Relaxed structures from a DFT study of an O vacancy holding one H in amorphous In-Ga-Zn oxide (In:Ga:Zn = 1:3:2)

They can include metastable forms and reference structures, such as a clean host or a free molecule. Learned potentials proposed many of the starting structures, and made any amorphous part.

A periodic cell (Ga36HIn12O95Zn24, charge +1), relaxed in r2SCAN:
168
Lattice="12.8426 0 0 0 12.8426 0 0 0 12.8426" pbc="T T T"
In 2.212 3.052 0.169
O 7.096 1.369 0.327
Ga 5.94 2.821 0.309
Zn 10.06 7.787 0.315
O 3.971 8.582 0.295
Ga 10.055 12.135 0.33
In 3.424 6.47 0.449
O 6.322 9.866 0.39
In 8.886 2.665 0.514
Zn 0.133 5.691 0.459
Zn 12.016 2.854 0.656
O 7.26 4.062 0.698
O 10.454 3.986 0.827
O 0.759 11.946 0.952
O 1.516 6.892 1.1
O 2.287 1.169 1.191
O 4.377 2.945 1.231
O 11.413 6.713 1.238
Ga 7.094 12.592 1.244
In 7.263 6.088 1.282
Zn 0.237 8.232 1.318
O 9.659 9.39 1.314
In 4.443 10.446 1.313
O 0.722 4.053 1.375
Zn 7.737 9.501 1.715
O 5.324 12.481 1.882
Zn 4.07 1.153 2.049
O 10.684 11.992 2.029
Zn 0.712 0.835 2.213
Ga 10.538 5.298 2.156
O 11.978 1.786 2.318
O 4.149 5.761 2.257
O 6.9 7.818 2.28
O 8.996 1.653 2.475
O 12.543 9.694 2.487
Ga 10.754 10.152 2.528
Ga 1.07 10.944 2.537
O 2.734 10.285 2.559
O 7.764 11.518 2.62
O 8.812 5.635 2.682
Zn 4.999 4.051 2.838
Ga 10.612 0.827 2.967
Zn 0.509 4.671 3.19
O 6.271 2.571 3.341
O 5.229 9.738 3.315
O 11.493 4.928 3.668
Zn 6.034 11.445 3.665
O 1.119 12.433 3.677
Ga 3.236 6.137 3.788
O 3.425 1.742 3.889
Ga 8.053 2.346 3.894
O 1.421 6.287 3.942
Zn 5.937 7.816 3.915
H 0.936 3.323 4.19
O 6.339 5.533 4.234
O 10.053 10.053 4.209
Zn 8.914 11.675 4.312
Ga 8.173 5.364 4.416
O 3.841 4.47 4.503
In 3.485 9.712 4.496
Ga 2.61 0.117 4.646
O 10.271 0.217 4.628
O 4.455 12.315 4.642
O 3.972 7.564 4.743
In 5.494 1.279 4.838
O 8.808 3.69 4.857
O 11.795 7.608 5.023
O 1.46 9.35 5.047
Ga 0.784 7.637 5.058
Zn 10.992 5.85 5.284
O 7.242 11.513 5.303
Ga 3.04 2.963 5.41
O 7.551 1.415 5.465
O 7.049 8.361 5.513
Ga 10.86 9.099 5.531
Zn 0.333 3.717 5.649
O 9.151 6.362 5.629
Ga 5.421 4.723 5.684
O 2.513 11.483 5.915
O 2.283 1.299 6.083
O 4.866 2.842 6.172
Ga 6.617 9.995 6.162
Zn 11.109 0.226 6.349
O 4.784 10.066 6.257
Ga 0.889 10.721 6.396
Ga 8.359 7.67 6.623
O 12.059 9.984 6.56
O 12.163 2.211 6.673
Zn 8.147 3.123 6.729
O 2 3.842 6.659
O 1.455 7.076 6.698
Zn 3.44 7.257 6.676
O 6.935 4.631 6.807
O 12.105 4.976 6.794
Ga 4.191 11.745 6.777
O 5.41 0.291 6.986
O 4.498 5.662 7.013
O 9.681 8.907 6.96
O 0.037 12.451 7.067
In 7.619 12.811 7.117
Ga 0.901 1.311 7.258
O 9.617 12.373 7.363
Ga 5.316 1.954 7.835
Ga 11.402 3.497 7.827
Ga 0.514 5.999 7.833
O 7.376 10.569 7.772
O 9.583 3.527 8.031
Zn 9.657 10.587 8.014
Zn 3.246 4.485 8.1
O 7.142 1.918 8.2
O 7.472 7.502 8.254
O 3.735 8.281 8.294
Zn 12.374 9 8.257
O 1.17 10.206 8.273
In 6.262 5.785 8.359
O 3.701 11.512 8.545
O 4.123 2.89 8.848
O 12.285 7.182 8.816
Ga 2.898 9.864 8.76
O 1.755 5.325 9.007
O 1.105 1.203 9.066
In 6.99 9.26 9.348
O 11.408 10.429 9.278
In 0.023 12.087 9.261
O 12.122 3.641 9.457
Ga 9.087 4.122 9.708
O 4.662 5.778 9.693
O 11.494 0.823 9.948
O 7.436 5.047 10.007
Ga 4.132 7.569 9.965
O 5.331 0.715 10.091
O 8.468 0.139 10.207
Zn 7.121 1.619 10.208
O 10 5.638 10.226
Ga 12.834 2.167 10.255
O 8.83 10.038 10.252
Ga 11.551 6.587 10.419
Ga 4.237 2.13 10.52
O 3.423 9.738 10.505
O 6.306 10.875 10.499
O 5.831 8.089 10.618
In 4.435 11.677 10.568
Ga 9.921 1.122 10.76
Ga 1.777 5.676 10.786
Ga 10.574 9.774 10.79
O 8.886 2.705 10.889
Zn 8.419 6.451 10.974
O 2.727 7.234 11.117
Ga 7.889 11.479 11.059
Zn 5.655 5.072 11.206
O 1.01 12.012 11.153
O 10.827 8.066 11.307
O 5.599 3.126 11.352
O 0.05 5.825 11.386
O 2.876 1.587 11.538
O 0.333 2.38 12.032
O 2.826 4.752 12.017
Zn 2.393 9.034 11.972
O 11.085 11.066 12.054
Ga 0.083 10.987 12.379
Ga 2.186 0.044 12.462
Ga 5.757 8.289 12.487
O 0.596 9.274 12.493
O 3.621 11.72 12.519
O 10.195 1.058 12.622
O 8.256 7.228 12.619
O 5.57 6.364 12.698
O 8.283 11.754 12.829

A periodic cell (Ga36HIn12O95Zn24, charge +1), relaxed in HSE06:
168
Lattice="12.8426 0 0 0 12.8426 0 0 0 12.8426" pbc="T T T"
In 2.192 3.051 0.146
Ga 5.946 2.821 0.309
Zn 10.074 7.788 0.321
O 3.952 8.577 0.294
Ga 10.033 12.129 0.336
O 7.102 1.374 0.363
Zn 0.137 5.696 0.447
O 6.301 9.842 0.397
In 8.88 2.662 0.545
In 3.421 6.466 0.455
Zn 12.017 2.854 0.674
O 7.259 4.064 0.701
O 10.445 3.974 0.842
O 0.763 11.933 0.962
O 1.518 6.903 1.075
O 2.276 1.175 1.16
O 4.378 2.929 1.22
O 11.413 6.699 1.241
Ga 7.072 12.576 1.231
In 7.276 6.091 1.273
Zn 0.24 8.24 1.309
O 9.665 9.388 1.323
In 4.433 10.436 1.312
O 0.721 4.059 1.367
Zn 7.734 9.482 1.708
O 5.307 12.466 1.862
Zn 4.052 1.144 2.033
O 10.663 11.99 2.031
Zn 0.719 0.816 2.205
Ga 10.536 5.292 2.16
O 11.982 1.763 2.318
O 4.135 5.757 2.255
O 6.923 7.798 2.293
O 9.007 1.678 2.499
O 12.548 9.697 2.491
Ga 10.761 10.153 2.53
Ga 1.081 10.937 2.538
O 2.737 10.267 2.561
O 7.748 11.524 2.611
O 8.81 5.623 2.684
Zn 4.951 4.026 2.827
Ga 10.608 0.827 2.97
Zn 0.511 4.7 3.18
O 6.261 2.582 3.348
O 5.226 9.732 3.306
O 11.494 4.94 3.672
Zn 6.023 11.438 3.658
O 1.143 12.425 3.668
Ga 3.242 6.144 3.791
O 3.419 1.751 3.884
Ga 8.036 2.355 3.899
O 1.431 6.315 3.933
Zn 5.955 7.8 3.925
H 0.957 3.349 4.191
O 10.069 10.052 4.21
O 6.347 5.565 4.278
Zn 8.909 11.662 4.293
Ga 8.175 5.374 4.418
O 3.845 4.48 4.502
In 3.496 9.697 4.485
O 10.268 0.205 4.623
O 4.455 12.338 4.629
Ga 2.612 0.126 4.652
O 3.973 7.564 4.746
In 5.479 1.292 4.824
O 8.784 3.695 4.865
O 11.81 7.622 5.036
Ga 0.797 7.649 5.066
O 1.49 9.357 5.07
Zn 10.999 5.869 5.29
O 7.24 11.504 5.297
O 7.527 1.409 5.45
Ga 3.028 2.974 5.395
O 7.059 8.374 5.519
Ga 10.872 9.111 5.54
O 9.149 6.364 5.639
Zn 0.332 3.714 5.664
Ga 5.418 4.731 5.691
O 2.513 11.518 5.937
O 2.241 1.324 6.058
O 4.854 2.843 6.155
Ga 6.605 9.998 6.159
O 4.776 10.079 6.232
Zn 11.089 0.201 6.349
Ga 0.907 10.725 6.41
O 2.012 3.862 6.647
Ga 8.366 7.684 6.622
O 12.084 9.976 6.561
O 12.161 2.219 6.679
Zn 8.157 3.129 6.733
O 1.461 7.07 6.697
Zn 3.444 7.251 6.685
O 6.905 4.594 6.84
O 12.108 4.984 6.806
Ga 4.191 11.747 6.784
O 5.4 0.296 6.98
O 4.504 5.662 7.024
O 9.684 8.921 6.959
O 0.018 12.446 7.077
In 7.604 12.807 7.079
Ga 0.88 1.296 7.252
O 9.586 12.363 7.357
Ga 5.328 1.973 7.798
Ga 11.405 3.504 7.829
Ga 0.524 6 7.836
O 7.343 10.564 7.772
O 9.59 3.531 8.035
Zn 9.628 10.589 8.043
Zn 3.248 4.464 8.101
O 7.141 1.889 8.184
O 7.465 7.506 8.245
O 3.739 8.291 8.298
Zn 12.392 9.015 8.267
O 1.188 10.223 8.28
In 6.276 5.784 8.362
O 3.74 11.498 8.555
O 4.145 2.864 8.848
O 12.302 7.191 8.816
Ga 2.909 9.871 8.771
O 1.762 5.322 9.009
O 1.086 1.193 9.057
In 6.986 9.255 9.341
O 11.428 10.438 9.293
In 0.017 12.096 9.271
O 12.131 3.629 9.45
Ga 9.095 4.121 9.71
O 4.687 5.779 9.689
O 11.494 0.82 9.971
O 7.453 5.056 10.005
Ga 4.136 7.554 9.95
O 8.491 0.127 10.219
O 5.353 0.692 10.167
Zn 7.138 1.585 10.18
O 10.022 5.631 10.211
O 8.845 10.043 10.215
Ga 12.832 2.162 10.254
Ga 11.558 6.597 10.409
Ga 4.258 2.116 10.524
O 3.41 9.754 10.514
O 6.321 10.854 10.506
O 5.818 8.102 10.609
In 4.457 11.656 10.581
Ga 9.924 1.127 10.778
Ga 1.778 5.681 10.784
Ga 10.582 9.781 10.791
O 8.887 2.699 10.874
Zn 8.455 6.441 10.975
Ga 7.901 11.47 11.046
O 2.736 7.231 11.098
Zn 5.671 5.076 11.208
O 0.992 12.028 11.163
O 10.816 8.07 11.293
O 5.585 3.138 11.366
O 0.054 5.842 11.374
O 2.867 1.6 11.516
O 0.323 2.395 12.026
O 2.804 4.765 12.033
Zn 2.376 9.016 11.959
O 11.077 11.066 12.064
Ga 2.196 0.052 12.437
Ga 0.076 11.001 12.389
Ga 5.72 8.29 12.473
O 0.583 9.288 12.486
O 3.621 11.724 12.512
O 10.167 1.053 12.637
O 8.288 7.192 12.627
O 5.57 6.377 12.7
O 8.267 11.744 12.82

A periodic cell (Ga36HIn12O95Zn24, net moment 1 μB), relaxed in r2SCAN:
168
Lattice="12.8426 0 0 0 12.8426 0 0 0 12.8426" pbc="T T T"
Zn 12.647 7.382 0.011
In 2.302 2.974 0.108
Zn 12.208 3.638 0.07
Zn 9.735 7.989 0.115
O 3.872 8.517 0.344
Ga 5.953 2.811 0.402
In 3.294 6.448 0.437
O 6.202 9.817 0.449
Ga 9.995 12.008 0.41
O 7.116 1.373 0.468
In 8.974 2.613 0.5
O 7.323 4.044 0.614
O 10.514 4.019 0.701
O 0.698 11.879 0.738
O 11.045 6.942 1.025
O 2.144 1.134 1.194
In 7.291 6.07 1.202
O 1.285 6.783 1.187
O 9.609 9.597 1.202
Ga 6.946 12.52 1.158
O 4.318 2.926 1.252
In 4.348 10.38 1.375
O 0.775 3.548 1.541
Zn 7.673 9.534 1.713
O 5.172 12.461 1.815
Ga 10.547 5.423 1.939
Zn 3.926 1.133 2.042
O 10.681 11.94 2.119
O 3.97 5.771 2.276
O 6.959 7.8 2.303
Zn 1.255 8.365 2.31
Ga 1.033 11.201 2.414
Zn 0.725 1.653 2.499
O 9.175 1.732 2.542
Zn 0.638 5.282 2.536
O 2.473 9.998 2.528
Ga 10.854 9.998 2.48
O 7.593 11.455 2.547
O 8.81 5.472 2.565
O 12.66 9.764 2.557
Zn 4.896 4.13 2.831
Ga 10.524 0.642 3.244
O 6.235 2.734 3.177
O 11.708 5.173 3.309
O 5.095 9.821 3.353
O 1.324 12.632 3.482
O 12.035 1.546 3.68
O 1.531 6.834 3.748
Zn 5.946 11.553 3.749
Ga 7.966 2.339 3.798
O 3.329 1.945 3.913
Ga 3.295 6.27 3.883
Zn 6.005 7.776 3.96
H 1.269 4.048 4.106
O 10.009 9.698 4.084
Zn 8.798 11.233 4.078
O 6.367 5.598 4.172
Ga 8.223 5.357 4.325
O 3.856 4.624 4.632
In 3.433 9.846 4.62
O 4.516 12.534 4.711
Ga 2.563 0.337 4.763
In 5.315 1.625 4.767
O 4.044 7.659 4.837
O 9.995 12.618 4.783
O 7.357 0.996 4.908
Ga 2.361 3.389 5.033
O 8.556 3.632 4.96
Zn 11.177 5.726 5.074
O 11.886 7.55 5.112
O 7.248 11.06 5.238
O 9.31 6.441 5.337
Ga 0.826 7.655 5.273
O 1.494 9.361 5.278
Zn 12.455 1.279 5.567
Ga 10.706 8.845 5.559
O 1.474 1.653 5.682
Ga 5.521 4.912 5.7
O 6.834 8.073 5.765
O 2.469 11.662 5.876
O 5.683 3.108 6.19
Ga 6.422 9.765 6.266
O 4.653 10.249 6.337
Ga 0.847 10.828 6.337
Zn 10.935 11.866 6.325
O 11.884 10.033 6.428
In 7.793 12.652 6.567
O 12.04 4.973 6.659
O 1.562 6.763 6.679
Zn 3.493 7.218 6.718
Ga 8.241 7.222 6.703
O 3.741 1.128 6.833
O 7.276 5.4 6.79
Ga 4.307 12.093 6.841
O 12.706 12.483 6.845
Zn 7.927 3.47 6.877
O 2.35 3.708 6.886
O 9.538 8.62 6.972
O 4.623 5.686 7.122
O 5.939 0.195 7.313
Ga 2.227 1.963 7.493
Ga 11.273 3.521 7.527
O 9.465 12.02 7.503
Ga 5.321 1.972 7.729
Ga 0.45 5.768 7.816
O 7.165 10.287 7.843
Zn 9.163 10.218 8.025
O 9.5 3.616 8.054
O 1.196 10.254 8.13
Zn 12.388 9.054 8.233
Zn 3.398 4.609 8.345
O 3.738 8.286 8.284
O 6.959 2.569 8.431
In 6.247 5.793 8.542
Ga 2.954 9.948 8.617
O 3.722 11.613 8.58
O 12.308 7.183 8.698
O 7.644 7.405 8.661
O 1.194 1.335 8.859
O 3.998 2.75 8.898
O 12.208 3.792 9.064
O 1.717 5.295 9.091
In 0.079 12.263 9.078
O 11.595 10.492 9.284
In 6.816 9.182 9.498
Ga 9.011 4.11 9.777
O 4.542 5.755 9.765
O 11.601 0.973 9.897
Ga 0.057 2.369 9.948
Zn 7.176 1.486 9.974
Ga 3.947 7.581 10.002
O 8.815 10.065 10.142
O 8.582 0.176 10.196
O 7.353 4.998 10.157
O 9.911 5.679 10.179
Ga 11.454 6.618 10.245
O 5.443 0.635 10.371
O 3.393 9.699 10.399
Ga 4.287 2.035 10.576
Zn 8.321 6.702 10.641
O 6.294 10.833 10.636
In 4.411 11.646 10.62
O 5.639 8.016 10.701
Ga 10.581 9.862 10.65
Ga 10.048 1.124 10.819
Ga 1.597 5.645 10.866
O 9.078 2.725 10.989
Ga 7.905 11.53 10.978
O 0.983 11.977 11.003
O 2.564 7.232 11.173
O 10.759 8.128 11.168
Zn 5.6 5.05 11.299
O 12.715 5.97 11.434
O 2.885 1.415 11.549
O 5.408 3.163 11.509
O 0.483 2.857 11.648
Zn 2.417 9.156 11.948
O 11.031 11.055 12.015
O 2.712 4.787 12.081
Ga 0.039 10.893 12.182
O 7.962 7.377 12.403
O 0.556 9.163 12.366
O 3.442 11.499 12.53
Ga 2.078 12.787 12.489
Ga 5.746 8.201 12.561
O 10.221 0.934 12.673
O 5.478 6.303 12.813
O 8.211 11.741 12.783

A periodic cell (Ga36HIn12O95Zn24, net moment 1 μB), relaxed in HSE06:
168
Lattice="12.8426 0 0 0 12.8426 0 0 0 12.8426" pbc="T T T"
Zn 12.654 7.369 0.006
In 2.294 2.969 0.096
Zn 12.199 3.567 0.125
Zn 9.756 7.98 0.117
Ga 5.957 2.814 0.412
In 3.284 6.436 0.438
O 3.847 8.511 0.354
O 6.179 9.802 0.446
Ga 9.998 12.014 0.418
O 7.122 1.383 0.504
In 8.973 2.619 0.495
O 7.322 4.051 0.616
O 0.711 11.876 0.731
O 10.517 3.995 0.753
O 11.055 6.918 1.021
O 2.143 1.135 1.169
In 7.303 6.077 1.185
O 1.289 6.788 1.19
O 9.608 9.575 1.218
Ga 6.947 12.53 1.177
O 4.315 2.918 1.255
In 4.338 10.386 1.369
O 0.788 3.536 1.556
Zn 7.662 9.526 1.7
O 5.171 12.459 1.813
Zn 3.912 1.125 2.02
Ga 10.542 5.421 1.955
O 10.663 11.937 2.129
O 3.951 5.777 2.275
O 6.941 7.79 2.29
Zn 1.254 8.375 2.306
Ga 1.038 11.208 2.407
Zn 0.738 1.65 2.509
O 9.178 1.74 2.547
Zn 0.631 5.282 2.538
O 2.469 10.005 2.521
Ga 10.852 10.002 2.483
O 8.804 5.494 2.569
O 12.657 9.78 2.553
O 7.582 11.447 2.551
Zn 4.854 4.122 2.825
O 6.237 2.758 3.17
Ga 10.513 0.641 3.253
O 11.705 5.189 3.323
O 5.064 9.838 3.342
O 1.362 12.641 3.46
O 12.035 1.519 3.681
O 1.529 6.85 3.749
Ga 7.963 2.354 3.784
Zn 5.933 11.545 3.752
O 3.329 1.958 3.918
Ga 3.286 6.281 3.88
Zn 6.01 7.753 3.961
H 1.263 4.042 4.129
O 10.02 9.7 4.09
Zn 8.796 11.223 4.074
O 6.367 5.61 4.194
Ga 8.218 5.365 4.325
O 3.845 4.642 4.63
In 3.423 9.842 4.614
In 5.317 1.64 4.727
O 4.522 12.562 4.719
Ga 2.574 0.34 4.765
O 4.038 7.664 4.832
O 9.981 12.619 4.788
O 7.345 1.011 4.885
Ga 2.374 3.387 5.039
O 8.548 3.639 4.95
Zn 11.182 5.737 5.094
O 11.89 7.56 5.146
O 7.244 11.056 5.241
Ga 0.829 7.673 5.267
O 1.488 9.377 5.271
O 9.302 6.432 5.353
Zn 12.448 1.307 5.575
Ga 10.709 8.857 5.568
O 1.474 1.645 5.677
Ga 5.515 4.912 5.701
O 6.838 8.082 5.762
O 2.468 11.664 5.866
O 5.635 3.105 6.16
Ga 6.412 9.765 6.267
O 4.651 10.258 6.31
Ga 0.847 10.844 6.342
Zn 10.921 11.879 6.346
O 11.88 10.047 6.433
In 7.777 12.67 6.518
O 12.053 4.981 6.684
O 1.573 6.78 6.664
Zn 3.507 7.218 6.72
Ga 8.236 7.231 6.703
O 7.275 5.394 6.799
Ga 4.309 12.092 6.845
O 3.725 1.109 6.861
Zn 7.968 3.487 6.876
O 2.362 3.68 6.889
O 12.697 12.485 6.856
O 9.527 8.631 6.967
O 4.631 5.683 7.128
O 5.943 0.193 7.316
Ga 2.198 1.94 7.479
O 9.418 12.03 7.487
Ga 11.298 3.531 7.553
Ga 5.299 1.986 7.687
Ga 0.464 5.808 7.808
O 7.134 10.256 7.855
Zn 9.12 10.23 8.014
O 9.526 3.595 8.068
O 1.204 10.263 8.125
Zn 12.392 9.081 8.232
Zn 3.401 4.595 8.344
O 3.735 8.288 8.29
O 6.976 2.525 8.36
In 6.26 5.788 8.542
Ga 2.95 9.943 8.623
O 3.747 11.586 8.579
O 12.316 7.206 8.687
O 7.63 7.407 8.663
O 1.187 1.326 8.863
O 4.047 2.765 8.906
O 12.223 3.766 9.087
O 1.724 5.315 9.078
In 0.073 12.268 9.087
O 11.611 10.507 9.303
In 6.825 9.179 9.52
Zn 7.13 1.297 9.77
Ga 9.047 4.104 9.79
O 4.571 5.762 9.763
O 11.601 0.954 9.913
Ga 0.055 2.345 9.971
Ga 3.961 7.572 9.994
O 7.372 4.976 10.139
O 9.927 5.697 10.129
O 8.822 10.073 10.145
O 8.594 0.174 10.232
Ga 11.457 6.643 10.229
O 5.42 0.613 10.374
O 3.383 9.704 10.402
Ga 4.302 2.038 10.579
Zn 8.336 6.681 10.635
O 6.31 10.844 10.631
In 4.417 11.622 10.618
O 5.632 8.038 10.711
Ga 10.587 9.874 10.653
Ga 10.056 1.142 10.839
Ga 1.598 5.657 10.852
O 9.209 2.78 11.038
Ga 7.919 11.518 11.007
O 0.979 11.979 11.004
O 2.587 7.222 11.165
O 10.756 8.141 11.156
Zn 5.625 5.045 11.296
O 12.726 6.007 11.399
O 2.884 1.429 11.535
O 5.373 3.174 11.543
O 0.464 2.817 11.676
Zn 2.404 9.129 11.935
O 11.031 11.049 12.033
O 2.673 4.791 12.091
Ga 0.041 10.898 12.184
O 7.998 7.336 12.403
O 0.548 9.168 12.359
O 3.46 11.519 12.522
Ga 2.085 12.791 12.47
Ga 5.694 8.197 12.572
O 10.215 0.928 12.688
O 5.472 6.308 12.813
O 8.212 11.741 12.803

A periodic cell (Ga36HIn12O95Zn24, charge -1), relaxed in r2SCAN:
168
Lattice="12.8426 0 0 0 12.8426 0 0 0 12.8426" pbc="T T T"
O 8.378 11.782 0.08
In 2.292 3.095 0.151
O 4.057 8.609 0.275
O 7.13 1.361 0.429
Ga 5.995 2.836 0.362
Zn 10.171 7.729 0.388
Ga 10.164 12.187 0.383
Zn 12.073 2.952 0.537
In 3.509 6.499 0.458
O 6.419 9.821 0.483
In 8.931 2.61 0.603
Zn 0.164 5.748 0.583
O 7.336 4.066 0.688
O 10.469 3.976 0.828
O 0.834 11.968 0.817
O 2.323 1.183 1.08
O 1.601 6.943 1.086
O 4.396 2.966 1.224
Zn 0.523 8.396 1.3
O 9.726 9.355 1.325
In 4.501 10.444 1.316
Ga 7.123 12.551 1.288
O 0.79 4.075 1.419
In 7.355 6.058 1.38
O 11.403 6.593 1.395
Zn 7.823 9.459 1.801
O 5.325 12.436 1.839
O 11.923 1.628 1.918
Zn 4.091 1.123 1.974
Zn 0.74 0.886 2.093
O 10.735 11.986 2.088
Ga 10.567 5.161 2.255
O 4.16 5.756 2.289
O 12.615 9.735 2.427
Ga 1.104 11.024 2.425
O 7.057 7.766 2.457
O 2.713 10.225 2.48
Ga 10.816 10.15 2.518
O 9.107 1.691 2.557
O 7.731 11.466 2.668
O 8.836 5.428 2.815
Zn 4.981 4.047 2.899
Ga 10.742 0.86 3.088
O 6.274 2.589 3.274
Zn 0.746 4.569 3.312
O 5.198 9.717 3.325
O 1.117 12.48 3.552
O 3.412 1.687 3.718
O 11.544 4.679 3.796
Ga 3.236 6.155 3.804
Zn 6.017 11.429 3.753
Ga 8.001 2.217 3.929
O 1.423 6.387 3.864
Zn 5.911 7.816 3.959
O 10.098 9.994 4.18
H 11.949 1.55 4.285
O 6.282 5.41 4.256
Zn 8.882 11.588 4.324
Ga 8.113 5.242 4.545
In 3.416 9.727 4.458
Ga 2.532 0.219 4.612
O 3.704 4.476 4.594
O 10.191 0.101 4.662
Zn 12.264 3.026 4.739
O 4.409 12.298 4.658
In 5.313 1.378 4.768
O 3.956 7.578 4.756
O 11.816 7.578 4.926
Ga 2.18 3.331 5.027
O 8.701 3.532 5.018
Ga 0.801 7.641 5.087
O 1.421 9.39 5.106
O 7.392 1.035 5.202
Zn 11.029 5.85 5.331
O 7.235 11.211 5.323
Ga 10.852 9.011 5.5
O 9.155 6.362 5.594
O 6.846 8.18 5.705
O 2.048 1.554 5.827
Ga 5.374 4.67 5.752
O 2.399 11.651 5.919
O 5.104 2.873 6.193
O 4.593 10.05 6.248
Zn 11.108 0.353 6.347
Ga 6.43 9.854 6.273
Ga 0.812 10.793 6.426
O 12.004 9.873 6.648
O 12.01 2.288 6.701
O 1.474 7.012 6.696
Zn 3.45 7.225 6.69
Ga 8.341 7.622 6.652
Ga 4.123 11.801 6.707
O 7.004 4.809 6.814
Zn 8.105 3.2 6.881
O 1.762 3.811 6.904
O 11.967 5.139 6.87
O 9.604 8.937 6.874
O 5.385 0.279 6.984
In 7.58 12.645 6.992
O 4.476 5.623 7.077
O 12.769 12.4 7.068
Ga 1.023 2.079 7.257
O 9.606 12.345 7.341
Ga 5.397 1.95 7.777
Ga 11.349 3.664 7.79
Ga 0.575 5.84 7.82
O 7.031 10.592 7.846
Zn 10.257 10.631 7.753
O 7.242 1.849 8.1
O 9.555 3.63 8.118
Zn 3.263 4.405 8.106
O 1.268 10.163 8.215
O 3.84 8.253 8.274
In 6.281 5.849 8.41
O 7.595 7.498 8.357
Zn 12.581 8.927 8.371
O 3.705 11.561 8.521
Ga 3.012 9.861 8.663
O 4.244 2.884 8.846
O 12.431 7.126 8.898
O 1.138 1.429 8.956
O 1.863 5.358 9.062
In 0.123 12.286 9.139
O 11.533 10.399 9.326
O 12.194 3.807 9.378
In 7.12 9.288 9.415
Ga 9.102 4.169 9.808
O 4.731 5.826 9.767
O 11.57 0.949 9.926
Ga 4.204 7.626 9.993
O 5.459 0.727 10.11
Zn 7.262 1.517 10.096
O 7.469 5.099 10.075
O 8.585 0.052 10.232
Ga 0.033 2.333 10.191
O 10.053 5.646 10.361
O 3.572 9.702 10.413
Ga 4.363 2.148 10.525
Ga 11.639 6.562 10.473
O 8.857 9.934 10.484
In 4.537 11.682 10.497
Ga 9.984 1.12 10.749
O 5.939 8.084 10.653
O 6.383 10.861 10.652
Ga 1.834 5.728 10.829
Ga 10.639 9.755 10.815
O 8.883 2.662 10.855
Zn 8.454 6.504 11.039
O 1.068 12.086 11.022
O 2.794 7.279 11.146
Ga 7.986 11.448 11.171
Zn 5.719 5.099 11.27
O 5.63 3.169 11.418
O 10.948 8.059 11.384
O 2.944 1.613 11.468
O 0.121 5.821 11.486
O 0.424 2.546 11.945
Zn 2.527 9.124 11.919
O 2.912 4.806 12.044
O 11.141 11.1 12.053
Ga 0.146 11.037 12.238
Ga 2.261 0.068 12.364
O 0.721 9.344 12.404
O 3.645 11.679 12.428
Ga 5.864 8.291 12.505
O 10.225 1.073 12.591
O 8.334 7.208 12.725
O 5.661 6.388 12.782
